Relaxed crystal structures

IrTaO4 (Cmmm), relaxed in r2SCAN:
{"group": "Cmmm", "cell": {"a": 6.516, "b": 6.592, "c": 3.153}, "sites": [["Ir", "2a", 0, 0, 0], ["Ta", "2c", 0.5, 0, 0.5], ["O", "4h", 0.1976, 0, 0.5], ["O", "4i", 0, 0.3096, 0]]}

Mg2NiIrO6 (R3), relaxed in r2SCAN:
{"group": "R3", "cell": {"a": 5.073, "c": 13.59}, "sites": [["Ir", "3a", 0, 0, 0.16], ["Mg", "3a", 0, 0, 0.3634], ["Ni", "3a", 0, 0, 0.655], ["Mg", "3a", 0, 0, 0.8617], ["O", "9b", 0.2913, 0.9858, 0.2533], ["O", "9b", 0.6782, 0.9729, 0.7557]]}

Mg2NiIrO6 (R3), relaxed in r2SCAN+U:
{"group": "R3", "cell": {"a": 5.093, "c": 13.686}, "sites": [["Ir", "3a", 0, 0, 0.16], ["Mg", "3a", 0, 0, 0.3625], ["Ni", "3a", 0, 0, 0.653], ["Mg", "3a", 0, 0, 0.8598], ["O", "9b", 0.2918, 0.9905, 0.2517], ["O", "9b", 0.6735, 0.9717, 0.7557]]}
